Relaxed point defects in CuHgAgGeTe4 (I-4)

Each is one defect in a periodic cell, named by the atoms that it adds and removes. Nearby atoms may have rearranged, and its site needn't be the most stable one. Unless it was free, the lattice is the bulk crystal's, which may come from another functional.

Hg in place of one Te atom (Ag6Cu6Ge6Hg7Te23, charge +1, atomic moments summing to 0.7 μB), relaxed in r2SCAN:
48
Lattice="3.1627 -9.488 -6.0852 3.1627 9.488 -6.0852 9.488 -3.1627 6.0852" pbc="T T T"
Ag 6.318 -3.198 -9.134
Ag 6.315 3.147 -9.101
Te 4.511 -4.652 -7.595
Te 8.158 -1.69 -7.637
Te 4.539 1.698 -7.522
Hg 6.259 -0.17 -6.277
Hg 6.243 -6.279 -6.076
Cu 15.795 -3.165 -6.086
Cu 9.495 -3.119 -5.996
Hg 6.25 6.303 -6.027
Hg 8.252 1.597 -4.809
Te 4.66 -8.099 -4.568
Te 7.95 -4.567 -4.576
Te 14.29 -4.564 -4.558
Te 11.1 -1.761 -4.573
Te 4.687 -1.744 -4.53
Te 4.705 4.508 -4.525
Ge 6.336 -9.486 -3.089
Ag 9.536 -6.325 -3.084
Ge 6.428 3.031 -3.079
Ge 12.652 3.151 -3.05
Ge 6.329 -3.184 -3.036
Ge 12.692 -3.157 -2.998
Ag 3.158 0.021 -2.974
Ag 9.441 6.294 -2.997
Ag 9.63 -0.169 -2.914
Te 7.815 -7.922 -1.564
Te 11.264 -11.148 -1.548
Te 4.908 -4.804 -1.484
Te 11.218 -4.753 -1.507
Te 1.385 -1.542 -1.504
Te 7.66 -1.464 -1.535
Te 4.861 1.591 -1.472
Te 11.18 1.592 -1.509
Te 7.634 4.831 -1.505
Cu 6.589 -6.211 -0.211
Hg 9.591 -9.506 -0.007
Cu 12.625 -6.243 0.012
Hg 9.448 -3.082 -0.023
Cu 6.226 0.029 -0.013
Cu 12.579 0.074 0.044
Hg 9.385 3.271 0.012
Te 11.148 -7.702 1.515
Te 7.834 -4.918 1.537
Te 4.79 -1.429 1.506
Te 11.112 -1.397 1.538
Te 7.845 1.37 1.468
Ge 9.473 0.013 3.03

Hg in place of one Te atom (Ag6Cu6Ge6Hg7Te23, charge -1, atomic moments summing to 0.7 μB), loosely relaxed in r2SCAN:
48
Lattice="3.1627 -9.488 -6.0852 3.1627 9.488 -6.0852 9.488 -3.1627 6.0852" pbc="T T T"
Ge 9.417 -0.033 -9.114
Ag 6.402 -3.093 -9.004
Ag 6.229 3.08 -9.047
Te 4.502 -4.678 -7.622
Te 4.543 1.581 -7.452
Te 7.934 -1.37 -7.42
Cu 9.3 -3.144 -6.229
Hg 6.239 -6.335 -6.117
Hg 12.616 -0.029 -6.07
Hg 6.226 6.295 -6.028
Hg 6.417 0.644 -5.337
Te 11.009 -1.912 -4.694
Te 4.774 -1.813 -4.657
Te 4.63 -8.104 -4.559
Te 7.937 -4.607 -4.607
Te 14.278 -4.607 -4.556
Hg 9.026 1.756 -4.523
Te 4.632 4.556 -4.507
Ge 6.326 2.8 -3.31
Ag 9.615 -6.34 -3.167
Ge 6.285 -3.239 -3.078
Ag 3.184 -0.125 -3.087
Ge 12.63 3.142 -3.073
Ge 12.693 -3.136 -3.033
Ag 9.413 6.243 -2.973
Ag 9.763 -0.376 -2.818
Te 7.843 -7.887 -1.665
Te 7.492 4.74 -1.657
Te 7.606 -1.507 -1.552
Te 11.226 -11.147 -1.534
Te 4.875 -4.833 -1.493
Te 11.236 -4.777 -1.54
Te 1.364 -1.55 -1.534
Te 4.787 1.498 -1.503
Te 11.156 1.617 -1.495
Cu 6.688 -6.105 -0.308
Hg 9.538 -3.019 -0.106
Hg 9.321 3.39 -0.076
Cu 12.598 -6.319 0.005
Cu 6.177 -0.009 0.005
Cu 12.62 0.1 -0.042
Cu 12.607 6.305 0
Te 7.893 1.325 1.388
Te 11.112 -7.758 1.522
Te 7.918 -4.823 1.475
Te 11.174 -1.381 1.514
Te 4.738 -1.446 1.554
Ge 9.475 -0.032 3.009

Hg in place of one Ge atom (Ag6Cu6Ge5Hg7Te24, charge -2), loosely relaxed in r2SCAN:
48
Lattice="3.1627 -9.488 -6.0852 3.1627 9.488 -6.0852 9.488 -3.1627 6.0852" pbc="T T T"
Ag 6.307 -3.21 -9.113
Ge 9.499 -0.057 -9.139
Ag 6.308 3.155 -9.052
Te 8.101 -1.679 -7.614
Te 4.552 -4.699 -7.548
Te 4.516 1.641 -7.537
Cu 3.174 -9.464 -6.057
Hg 6.365 -6.399 -6.117
Hg 6.421 0.043 -6.11
Hg 6.201 6.301 -6.086
Cu 9.52 -3.068 -6
Te 8.099 1.687 -4.699
Te 4.563 4.612 -4.659
Te 7.957 -4.539 -4.601
Te 4.723 -1.754 -4.615
Te 4.688 -8.096 -4.51
Te 14.32 -4.542 -4.518
Te 11.051 -1.7 -4.506
Ag 9.563 -6.324 -3.131
Ge 6.314 -3.182 -3.064
Ag 3.172 -0.041 -3.052
Hg 6.366 3.151 -3.058
Ge 12.612 3.151 -3.051
Ge 12.682 -3.139 -3.044
Ag 9.432 -0.022 -3.018
Ag 9.532 6.292 -2.983
Te 7.797 -7.874 -1.619
Te 1.345 -1.5 -1.563
Te 11.278 -11.112 -1.509
Te 4.933 -4.778 -1.489
Te 11.243 -4.771 -1.537
Te 7.683 -1.54 -1.501
Te 11.152 1.571 -1.547
Te 4.852 1.404 -1.435
Te 7.776 4.919 -1.39
Cu 6.398 -6.364 -0.1
Cu 12.556 0.066 -0.057
Hg 9.495 -9.478 -0.018
Cu 12.627 -6.294 0
Hg 9.475 -3.141 0.007
Hg 9.468 3.272 -0.006
Cu 6.265 -0.062 0.062
Te 11.125 -7.715 1.527
Te 7.841 -4.945 1.474
Te 4.774 -1.498 1.538
Te 11.137 -1.391 1.502
Te 7.898 1.344 1.459
Ge 9.516 0.004 3.042

Hg in place of one Ge atom (Ag6Cu6Ge5Hg7Te24, charge -1, atomic moments summing to 0.8 μB), loosely relaxed in r2SCAN:
48
Lattice="3.1627 -9.488 -6.0852 3.1627 9.488 -6.0852 9.488 -3.1627 6.0852" pbc="T T T"
Ag 6.309 -3.21 -9.12
Ge 9.498 -0.051 -9.131
Ag 6.307 3.157 -9.061
Te 8.101 -1.684 -7.613
Te 4.567 -4.697 -7.546
Te 4.521 1.643 -7.544
Cu 3.174 -9.466 -6.058
Hg 6.359 -6.406 -6.092
Hg 6.409 0.036 -6.096
Hg 6.209 6.306 -6.088
Cu 9.521 -3.072 -6.005
Te 8.082 1.709 -4.701
Te 4.574 4.603 -4.67
Te 7.961 -4.543 -4.603
Te 4.718 -1.758 -4.613
Te 4.682 -8.098 -4.506
Te 14.32 -4.538 -4.52
Te 11.053 -1.698 -4.521
Ag 9.561 -6.328 -3.136
Ge 6.318 -3.182 -3.065
Ag 3.162 -0.046 -3.064
Ge 12.62 3.154 -3.054
Ge 12.671 -3.142 -3.031
Ag 9.429 -0.018 -3.04
Hg 6.362 3.154 -3.014
Ag 9.531 6.299 -2.999
Te 7.799 -7.867 -1.614
Te 1.351 -1.5 -1.556
Te 11.149 1.568 -1.552
Te 11.277 -11.115 -1.511
Te 4.933 -4.779 -1.495
Te 11.237 -4.781 -1.536
Te 7.689 -1.527 -1.51
Te 4.842 1.397 -1.443
Te 7.796 4.925 -1.389
Cu 6.391 -6.365 -0.101
Cu 12.556 0.063 -0.058
Hg 9.503 -9.469 -0.02
Cu 12.628 -6.294 -0.002
Hg 9.473 -3.146 0.008
Hg 9.473 3.259 0.024
Cu 6.266 -0.064 0.058
Te 11.13 -7.715 1.524
Te 7.838 -4.944 1.474
Te 4.773 -1.49 1.536
Te 11.132 -1.392 1.498
Te 7.898 1.34 1.462
Ge 9.521 0.004 3.053

Ge in place of one Te atom (Ag6Cu6Ge7Hg6Te23, charge -2), loosely relaxed in r2SCAN:
48
Lattice="3.1627 -9.488 -6.0852 3.1627 9.488 -6.0852 9.488 -3.1627 6.0852" pbc="T T T"
Cu 6.355 0.007 -12.133
Ag 6.341 -3.213 -9.096
Ge 9.48 -0.07 -9.118
Ag 6.309 3.114 -9.054
Te 4.511 -4.702 -7.588
Te 7.97 -1.549 -7.573
Te 4.569 1.536 -7.559
Hg 6.376 -6.339 -6.153
Cu 9.385 -3.098 -6.135
Hg 12.631 -0.014 -6.07
Hg 6.294 6.243 -6.053
Cu 9.504 3.106 -6.021
Hg 6.575 0.37 -5.702
Te 4.723 -1.723 -4.69
Te 4.74 -8.083 -4.561
Te 14.283 -4.573 -4.568
Te 7.929 -4.546 -4.579
Te 10.954 -1.764 -4.587
Ge 8.237 1.847 -4.506
Te 4.693 4.496 -4.534
Ge 6.528 3.04 -3.204
Ag 9.476 -6.347 -3.079
Ge 6.215 -3.189 -3.075
Ge 12.636 -3.138 -3.077
Ag 3.194 -0.056 -3.07
Ag 9.402 0.059 -3.102
Ge 12.664 3.141 -3.026
Ag 9.475 6.294 -3.013
Te 11.213 -4.787 -1.562
Te 7.675 -1.533 -1.561
Te 4.952 1.549 -1.592
Te 11.259 -11.14 -1.506
Te 7.726 -7.876 -1.532
Te 1.418 -1.539 -1.495
Te 11.221 1.523 -1.515
Te 7.637 4.823 -1.528
Te 4.945 -4.885 -1.433
Cu 12.665 -0.003 -0.058
Hg 9.455 3.249 -0.084
Cu 12.609 -6.292 -0.011
Hg 9.454 -3.129 -0.039
Cu 6.303 0.024 -0.034
Te 11.141 -7.743 1.528
Te 7.884 -4.94 1.518
Te 4.805 -1.417 1.487
Te 11.134 -1.397 1.491
Te 7.872 1.39 1.469
Ge 9.483 -0.022 3.014

Ge in place of one Te atom (Ag6Cu6Ge7Hg6Te23, charge -1, atomic moments summing to 0.6 μB), relaxed in r2SCAN:
48
Lattice="3.1627 -9.488 -6.0852 3.1627 9.488 -6.0852 9.488 -3.1627 6.0852" pbc="T T T"
Cu 6.344 0.008 -12.139
Ag 6.357 -3.207 -9.101
Ge 9.476 -0.054 -9.125
Ag 6.29 3.09 -9.06
Te 4.519 -4.697 -7.606
Te 7.986 -1.544 -7.574
Te 4.554 1.552 -7.513
Hg 6.349 -6.338 -6.154
Cu 9.389 -3.101 -6.138
Hg 12.642 -0.014 -6.085
Cu 9.523 3.135 -6.039
Hg 6.289 6.283 -6.048
Hg 6.532 0.305 -5.666
Te 4.726 -8.083 -4.566
Te 7.947 -4.568 -4.589
Te 14.289 -4.573 -4.562
Te 4.724 -1.783 -4.641
Te 10.985 -1.784 -4.6
Ge 8.184 1.872 -4.55
Te 4.713 4.496 -4.549
Ge 6.49 3.032 -3.16
Ag 9.494 -6.36 -3.077
Ge 6.276 -3.216 -3.066
Ge 12.656 -3.147 -3.051
Ag 3.192 -0.056 -3.073
Ag 9.433 0.045 -3.128
Ag 9.477 6.281 -3.008
Te 7.676 -1.508 -1.578
Te 4.94 1.53 -1.569
Te 11.204 1.561 -1.553
Te 11.256 -11.144 -1.513
Te 7.728 -7.876 -1.532
Te 4.92 -4.86 -1.451
Te 11.224 -4.794 -1.547
Te 1.409 -1.534 -1.5
Te 7.633 4.816 -1.525
Hg 9.486 -3.1 -0.062
Hg 9.443 3.26 -0.055
Cu 12.614 -6.308 -0.008
Cu 6.293 0.002 -0.018
Cu 12.636 0.036 -0.048
Te 11.14 -7.749 1.529
Te 7.894 -4.907 1.495
Te 4.802 -1.424 1.508
Te 11.137 -1.391 1.496
Te 7.874 1.377 1.464
Ge 9.511 -6.325 3.031
Ge 9.48 -0.024 3.019

Ge in place of one Ag atom (Ag5Cu6Ge7Hg6Te24, charge +1), relaxed in r2SCAN:
48
Lattice="3.1627 -9.488 -6.0852 3.1627 9.488 -6.0852 9.488 -3.1627 6.0852" pbc="T T T"
Ag 6.305 -3.209 -9.124
Ge 9.571 -0.076 -9.109
Te 4.533 -4.698 -7.578
Te 8.088 -1.672 -7.628
Te 4.52 1.577 -7.548
Hg 6.381 -6.251 -6.145
Cu 9.465 -3.152 -6.078
Cu 15.797 -3.15 -6.065
Cu 3.193 -3.129 -6.068
Hg 6.416 -0.025 -6.078
Hg 12.619 -0.038 -6.121
Cu 9.471 3.18 -6.08
Hg 6.241 6.36 -6.047
Te 4.84 -8.185 -4.61
Te 14.29 -4.574 -4.569
Te 11.006 -1.776 -4.576
Te 4.718 -1.744 -4.575
Te 7.966 1.774 -4.566
Te 4.685 4.534 -4.57
Te 7.991 -4.571 -4.544
Ge 3.154 -6.354 -3.141
Ge 12.632 -3.199 -3.074
Ge 6.354 -3.147 -3.072
Ag 9.504 -6.366 -3.007
Ag 3.173 0.003 -3.039
Ag 9.493 -0.01 -3.036
Ge 6.33 3.151 -3.04
Ge 12.587 3.215 -3.032
Ag 9.495 6.302 -3.004
Te 11.26 -11.116 -1.5
Te 7.706 -7.858 -1.496
Te 4.911 -4.76 -1.514
Te 11.252 -4.803 -1.503
Te 1.375 -1.505 -1.525
Te 7.712 -1.517 -1.501
Te 4.927 1.523 -1.511
Te 11.234 1.544 -1.518
Te 7.702 4.798 -1.496
Hg 9.501 -3.138 -0.017
Cu 6.325 0.02 0.014
Cu 12.629 0.034 -0.01
Hg 9.472 3.176 -0.008
Te 11.021 -7.622 1.475
Te 7.83 -4.887 1.495
Te 4.847 -1.45 1.499
Te 11.131 -1.392 1.513
Te 7.865 1.393 1.519
Ge 9.489 -0.015 3.033

Ge in place of one Cu atom (Ag6Cu5Ge7Hg6Te24, charge +3), relaxed in r2SCAN:
48
Lattice="3.1627 -9.488 -6.0852 3.1627 9.488 -6.0852 9.488 -3.1627 6.0852" pbc="T T T"
Ag 6.277 3.148 -9.154
Ag 6.379 -3.19 -9.094
Ge 9.503 -0.113 -9.075
Te 4.515 -4.654 -7.614
Te 4.584 1.656 -7.565
Te 8.05 -1.649 -7.537
Hg 6.472 -6.145 -6.339
Cu 9.435 -3.201 -6.065
Cu 3.196 3.19 -6.067
Ge 3.171 9.466 -6.066
Hg 6.317 0.022 -6.024
Hg 12.443 0.13 -5.87
Hg 6.479 6.217 -5.949
Te 4.791 -8.019 -4.565
Te 4.668 -1.771 -4.577
Te 10.954 -1.811 -4.555
Te 7.988 1.767 -4.573
Te 4.706 4.556 -4.554
Te 14.21 -4.653 -4.54
Te 7.955 -4.589 -4.53
Ge 6.314 -3.157 -3.064
Ag 3.194 0.03 -3.055
Ge 6.353 3.144 -3.061
Ge 12.541 3.148 -3.099
Ag 9.51 -6.348 -3.016
Ge 12.639 -3.078 -2.999
Ag 9.457 -0.026 -3.021
Ag 9.533 6.258 -3.016
Te 7.681 -7.839 -1.551
Te 4.909 -4.82 -1.575
Te 1.465 -1.583 -1.556
Te 11.178 -11.055 -1.483
Te 11.269 -4.787 -1.548
Te 7.677 -1.523 -1.51
Te 4.959 1.505 -1.522
Te 11.262 1.48 -1.524
Te 7.692 4.815 -1.512
Hg 9.364 3.026 -0.2
Hg 9.482 -3.136 -0.09
Cu 6.298 -6.306 -0.025
Cu 12.623 -6.29 -0.006
Cu 6.347 0.026 0.033
Te 7.84 -4.899 1.437
Te 11.113 -7.674 1.514
Te 4.861 -1.4 1.548
Te 11.159 -1.431 1.452
Te 7.869 1.365 1.559
Ge 9.589 -0.025 2.984

Ge in place of one Cu atom (Ag6Cu5Ge7Hg6Te24, charge +2, atomic moments summing to 0.7 μB), relaxed in r2SCAN:
48
Lattice="3.1627 -9.488 -6.0852 3.1627 9.488 -6.0852 9.488 -3.1627 6.0852" pbc="T T T"
Ag 6.403 -3.214 -9.066
Ge 9.541 -0.07 -9.071
Ag 6.299 3.123 -9.123
Te 4.518 -4.665 -7.6
Te 8.077 -1.625 -7.554
Te 4.562 1.639 -7.569
Hg 6.437 -6.185 -6.263
Cu 9.444 -3.181 -6.07
Ge 15.78 -3.178 -6.081
Cu 3.175 3.183 -6.07
Hg 6.324 0.024 -6.048
Hg 6.439 6.228 -5.978
Hg 12.51 0.092 -5.917
Te 4.692 -1.775 -4.589
Te 10.984 -1.811 -4.559
Te 7.988 1.763 -4.573
Te 4.701 4.543 -4.562
Te 4.843 -8.012 -4.519
Te 14.162 -4.723 -4.461
Te 7.971 -4.577 -4.534
Ge 6.322 -3.16 -3.061
Ag 3.191 0.025 -3.071
Ge 6.349 3.141 -3.066
Ge 12.602 3.124 -3.099
Ag 9.509 -6.348 -3.014
Ge 12.622 -3.131 -2.986
Ag 9.475 -0.028 -3.026
Ag 9.504 6.264 -3.044
Te 11.123 -10.975 -1.597
Te 4.921 -4.813 -1.557
Te 1.504 -1.636 -1.591
Te 7.711 -7.833 -1.504
Te 11.232 -4.782 -1.499
Te 7.68 -1.513 -1.512
Te 4.936 1.522 -1.536
Te 11.263 1.496 -1.528
Te 7.683 4.822 -1.527
Hg 9.39 3.077 -0.183
Cu 6.299 -6.298 -0.009
Cu 12.626 -6.294 -0.003
Hg 9.457 -3.125 -0.048
Cu 6.313 0.029 0.009
Te 11.149 -7.72 1.511
Te 7.859 -4.923 1.471
Te 4.833 -1.399 1.52
Te 11.13 -1.409 1.475
Te 7.846 1.404 1.502
Ge 9.539 0.031 2.964

Ge in place of one Hg atom (Ag6Cu6Ge7Hg5Te24, charge +2), relaxed in r2SCAN:
48
Lattice="3.1627 -9.488 -6.0852 3.1627 9.488 -6.0852 9.488 -3.1627 6.0852" pbc="T T T"
Ag 6.325 -3.131 -9.087
Ag 6.343 3.115 -9.088
Te 4.543 -4.678 -7.606
Te 8.035 -1.56 -7.52
Te 4.625 1.552 -7.514
Hg 6.302 -6.292 -6.118
Cu 3.165 -3.117 -6.084
Cu 9.48 -3.137 -6.059
Ge 6.32 -0.01 -6.091
Cu 3.186 3.168 -6.053
Te 7.875 1.707 -4.667
Te 4.677 -8.083 -4.609
Te 7.974 -4.575 -4.573
Te 14.314 -4.577 -4.619
Te 11.077 -1.75 -4.567
Te 4.752 -1.703 -4.639
Te 4.682 4.604 -4.559
Ge 6.327 -9.42 -3.071
Ge 12.662 -3.247 -3.074
Ag 3.18 -0.016 -3.054
Ag 9.456 -0.021 -3.064
Ag 9.496 -6.361 -3.043
Ge 6.397 -3.163 -3.038
Ge 6.25 3.159 -3.027
Ag 9.504 6.297 -3.03
Te 1.39 -1.536 -1.552
Te 11.256 -11.12 -1.544
Te 7.735 -7.862 -1.501
Te 4.916 -4.754 -1.542
Te 11.225 -4.802 -1.519
Te 7.71 -1.502 -1.481
Te 4.898 1.513 -1.488
Te 11.26 1.482 -1.547
Te 7.695 4.799 -1.529
Hg 9.557 -9.466 -0.027
Cu 6.293 -6.34 -0.047
Hg 9.47 -3.163 -0.003
Hg 3.154 -3.131 -0.03
Cu 6.286 -0.006 0.036
Hg 9.483 3.139 -0.021
Te 11.182 -7.72 1.538
Te 7.816 -4.971 1.497
Te 11.12 -1.417 1.51
Te 7.855 1.384 1.498
Te 4.762 -1.413 1.552
Ge 9.484 -6.349 3.011
Ge 9.496 -0.003 3.019
Cu 9.492 -3.153 6.035

Hg in place of one Ag atom (Ag11Cu12Ge12Hg13Te48, charge +1), relaxed in r2SCAN:
96
Lattice="-9.488 -9.488 -6.0852 9.488 -9.488 -6.0852 6.3253 -6.3253 12.1704" pbc="T T T"
Te 1.608 -17.597 -10.723
Hg 0.015 -15.836 -9.129
Te 1.77 -20.633 -7.607
Te -4.57 -14.293 -7.593
Te 1.79 -14.229 -7.546
Cu 3.159 -15.81 -6.062
Hg 6.332 -12.656 -6.113
Cu -3.178 -9.472 -6.068
Cu 9.476 -9.482 -6.074
Hg 0.065 -19.012 -6.038
Hg -0.058 -12.603 -6.029
Te 4.702 -20.747 -4.582
Te 1.649 -17.204 -4.554
Te -1.636 -14.434 -4.566
Te 4.71 -14.416 -4.575
Te -4.692 -10.883 -4.571
Te 1.646 -10.882 -4.563
Te 7.967 -10.898 -4.584
Te -1.623 -8.095 -4.583
Te 4.687 -8.094 -4.581
Ge 6.317 -9.517 -3.078
Ag 3.173 -19.005 -3.037
Ge 0.005 -15.816 -3.026
Ge 6.336 -15.822 -3.045
Ag -3.17 -12.668 -3.033
Ag 3.167 -12.672 -3.038
Ag 9.484 -12.682 -3.048
Ge -6.298 -9.502 -3.008
Ge -0.001 -9.487 -3.04
Ag -3.147 -6.353 -3.034
Ag 3.148 -6.344 -3.041
Te 4.944 -23.787 -1.529
Te -1.396 -17.449 -1.512
Te 4.925 -17.443 -1.519
Te 1.383 -14.172 -1.499
Te 7.702 -14.177 -1.508
Te -1.399 -11.124 -1.52
Te 4.935 -11.116 -1.512
Te 1.377 -7.852 -1.502
Te 7.693 -7.908 -1.458
Te -4.932 -7.848 -1.494
Te -1.389 -4.8 -1.515
Cu 6.314 -18.952 0.01
Hg -3.153 -15.802 -0.009
Hg 3.168 -15.796 -0.01
Hg 9.506 -15.794 -0.038
Cu -0.017 -12.634 0.012
Cu 6.311 -12.64 0.012
Cu 12.638 -12.646 0.021
Hg -3.148 -9.487 0
Hg 3.154 -9.477 -0.012
Cu -0.014 -6.313 0.016
Cu 6.306 -6.31 0.014
Hg 3.152 -3.157 0.006
Te 4.744 -20.357 1.468
Te 1.546 -17.591 1.5
Te 7.867 -17.569 1.49
Te -1.516 -14.051 1.513
Te 11.125 -14.055 1.518
Te 4.803 -14.048 1.516
Te 1.537 -11.259 1.503
Te 7.857 -11.26 1.51
Te -1.521 -7.726 1.514
Te 4.796 -7.731 1.513
Te 1.538 -4.94 1.509
Ge 9.504 -18.956 3.009
Ag 0.004 -15.837 3.038
Ag 6.335 -15.825 3.038
Ag 12.65 -15.841 3.039
Ge -3.156 -12.657 3.027
Ge 9.493 -12.656 3.041
Ge 3.173 -12.644 3.037
Ag 0.006 -9.507 3.037
Ag 6.327 -9.504 3.045
Ge 3.173 -6.322 3.045
Ge 3.142 -18.968 3.075
Te 4.544 -17.322 4.577
Te 10.865 -17.345 4.583
Te 1.776 -14.292 4.556
Te 8.092 -14.278 4.57
Te -1.795 -11.004 4.567
Te 4.545 -11.009 4.582
Te 10.864 -11.007 4.579
Te 1.772 -7.962 4.559
Te 4.548 -4.69 4.586
Hg 12.618 -12.698 6.007
Hg 0.061 -12.569 5.995
Cu 9.471 -15.799 6.093
Hg 6.325 -12.637 6.073
Cu 3.15 -9.468 6.093
Cu 9.471 -9.475 6.103
Te 1.66 -10.888 7.608
Te 7.957 -10.882 7.602
Te 4.702 -8.091 7.587
Ge 6.321 -9.487 9.126
Te 7.717 -7.856 10.662

Hg in place of one Cu atom (Ag12Cu11Ge12Hg13Te48, charge +1), relaxed in r2SCAN:
96
Lattice="-9.488 -9.488 -6.0852 9.488 -9.488 -6.0852 6.3253 -6.3253 12.1704" pbc="T T T"
Hg 0.003 -18.957 -12.158
Te 1.687 -17.412 -10.524
Ag -0.047 -15.777 -9.046
Te 1.776 -20.606 -7.58
Te -4.542 -14.312 -7.62
Te 1.777 -14.266 -7.568
Hg 6.251 -12.711 -6.187
Hg 0.008 -18.972 -6.066
Cu 3.149 -15.809 -6.064
Hg -0.004 -12.631 -6.073
Cu -3.167 -9.481 -6.074
Cu 3.14 -9.48 -6.069
Te 4.711 -20.723 -4.61
Te 1.64 -17.214 -4.564
Te -1.623 -14.426 -4.581
Te 4.69 -14.439 -4.566
Te -4.674 -10.888 -4.576
Te 1.64 -10.887 -4.558
Te -1.624 -8.098 -4.584
Te 4.696 -8.11 -4.583
Te 7.832 -11.051 -4.435
Ag 3.167 -19.003 -3.047
Ge 0.008 -15.812 -3.045
Ge 6.338 -15.826 -3.045
Ag -3.158 -12.68 -3.042
Ag 3.166 -12.674 -3.039
Ag 9.542 -12.734 -2.967
Ge -6.265 -9.514 -2.993
Ge 0.005 -9.485 -3.045
Ge 6.283 -9.483 -2.988
Ag -3.152 -6.359 -3.039
Ag 3.158 -6.351 -3.047
Te 4.772 -23.645 -1.673
Te -1.391 -17.45 -1.529
Te 4.932 -17.456 -1.529
Te 1.386 -14.179 -1.507
Te 7.695 -14.197 -1.483
Te -1.389 -11.129 -1.533
Te 4.899 -11.127 -1.484
Te 1.383 -7.851 -1.507
Te 7.709 -7.868 -1.48
Te -4.917 -7.848 -1.479
Te -1.381 -4.811 -1.513
Hg -3.142 -15.803 -0.051
Cu 6.309 -18.952 0.015
Hg 3.184 -15.799 -0.036
Hg 9.489 -15.831 -0.023
Cu -0.007 -12.633 -0.003
Cu 6.305 -12.641 0.019
Cu 12.643 -12.644 0.016
Hg -3.118 -9.476 -0.018
Hg 3.149 -9.465 0.009
Cu -0.007 -6.323 0.017
Cu 6.314 -6.319 0.017
Hg 3.102 -22.057 0.068
Hg 3.23 -3.239 0.065
Te 4.814 -20.366 1.525
Te 1.565 -17.597 1.468
Te 7.867 -17.593 1.508
Te 4.806 -14.061 1.515
Te -1.524 -14.045 1.485
Te 11.105 -14.049 1.486
Te 1.532 -11.265 1.505
Te 7.858 -11.264 1.504
Te -1.508 -7.727 1.524
Te 4.801 -7.726 1.518
Te 1.536 -4.951 1.516
Ge 3.165 -18.973 3.046
Ge 9.488 -18.991 3.037
Ag 12.593 -15.895 2.961
Ag 0.072 -15.783 2.957
Ag 6.331 -15.845 3.041
Ge 9.485 -12.662 3.036
Ge -3.13 -12.607 2.987
Ge 3.177 -12.65 3.025
Ag 0.004 -9.518 3.045
Ag 6.331 -9.51 3.038
Ge 3.179 -6.337 3.052
Te 4.549 -17.342 4.579
Te 10.855 -17.331 4.569
Te 1.789 -14.297 4.553
Te 8.098 -14.301 4.558
Te -1.791 -11.004 4.588
Te 4.548 -11.019 4.568
Te 10.853 -11.003 4.562
Te 1.772 -7.969 4.562
Te 4.545 -4.687 4.58
Hg 6.318 -12.668 6.043
Hg 0.103 -12.565 5.973
Cu 3.159 -9.478 6.08
Cu 9.467 -9.476 6.092
Te 1.673 -10.876 7.613
Te 7.963 -10.921 7.565
Te 4.72 -8.097 7.556
Ge 6.312 -9.543 9.068
Te 7.876 -7.99 10.513

One Cu vacancy (Ag12Cu11Ge12Hg12Te48, charge -1), relaxed in r2SCAN:
95
Lattice="-9.488 -9.488 -6.0852 9.488 -9.488 -6.0852 6.3253 -6.3253 12.1704" pbc="T T T"
Te 1.514 -17.768 -10.76
Ag 0.089 -15.934 -9.22
Te 1.781 -20.606 -7.628
Te -4.552 -14.272 -7.589
Te 1.768 -14.304 -7.642
Hg -6.342 -12.555 -6.192
Cu 3.145 -22.118 -6.074
Hg 0.018 -18.965 -6.129
Cu 3.147 -15.786 -6.072
Hg 0.016 -12.659 -6.124
Cu 3.177 -9.495 -6.084
Hg 6.435 -12.599 -6.003
Te 8.007 -10.713 -4.659
Te 4.7 -20.723 -4.591
Te 1.646 -17.214 -4.566
Te -1.617 -14.429 -4.584
Te 4.727 -14.406 -4.592
Te -4.677 -10.894 -4.556
Te 1.649 -10.9 -4.584
Te -1.619 -8.105 -4.587
Te 4.707 -8.094 -4.575
Ag 9.433 -12.574 -3.133
Ge -6.309 -9.454 -3.055
Ge 6.334 -9.523 -3.058
Ag -3.155 -6.339 -3.057
Ag 3.178 -18.988 -3.021
Ge 0.008 -15.82 -3.04
Ge 6.333 -15.801 -3.032
Ag -3.15 -12.677 -3.037
Ag 3.175 -12.68 -3.042
Ge 0.017 -9.498 -3.049
Ag 3.179 -6.353 -3.03
Te -1.394 -17.446 -1.508
Te 4.941 -17.434 -1.492
Te 1.387 -14.179 -1.501
Te 7.734 -14.146 -1.526
Te -1.385 -11.121 -1.51
Te 4.93 -11.131 -1.505
Te 1.379 -7.852 -1.495
Te 7.714 -7.856 -1.535
Te -4.928 -7.833 -1.5
Te -1.401 -4.802 -1.531
Te 5.12 -23.798 -1.425
Cu -0.005 -18.963 0.018
Cu 6.314 -18.981 0.023
Hg -3.163 -15.809 0.032
Hg 3.149 -15.816 0.017
Hg 9.504 -15.776 -0.003
Cu -0.015 -12.648 0.023
Cu 6.322 -12.644 0.021
Hg -3.145 -9.461 -0.012
Hg 3.166 -9.486 -0.006
Cu -0.013 -6.295 0.019
Cu 6.326 -6.328 -0.002
Te 4.795 -20.406 1.511
Te 1.518 -17.578 1.544
Te 7.88 -17.582 1.498
Te 4.802 -14.055 1.526
Te -1.527 -14.045 1.544
Te 1.541 -11.265 1.514
Te 7.884 -11.255 1.504
Te -1.517 -7.714 1.53
Te 4.8 -7.72 1.516
Te 1.554 -4.898 1.492
Te 11.163 -14.056 1.551
Ge 3.182 -18.993 3.033
Ge 9.515 -18.967 3.046
Ag 6.341 -15.842 3.047
Ge -3.188 -12.641 3.05
Ge 9.513 -12.648 3.047
Ag 6.328 -9.51 3.044
Ge 3.162 -6.304 3.033
Ag -0.091 -15.904 3.138
Ag 12.76 -15.764 3.143
Ge 3.157 -12.672 3.061
Ag 0.02 -9.498 3.058
Te 10.916 -17.36 4.588
Te 4.546 -17.344 4.58
Te 1.735 -14.28 4.582
Te 8.112 -14.29 4.567
Te -1.771 -11.008 4.571
Te 4.545 -11.019 4.584
Te 10.895 -11.027 4.601
Te 1.782 -7.944 4.576
Te 4.556 -4.691 4.593
Hg 12.708 -12.735 5.981
Cu 3.138 -15.797 6.092
Hg 6.339 -12.651 6.068
Cu 3.153 -9.476 6.105
Hg -0.091 -12.681 6.17
Te 1.621 -10.897 7.582
Te 7.977 -10.906 7.595
Te 4.704 -8.112 7.622
Ge 6.365 -9.504 9.139
Te 7.543 -7.837 10.752
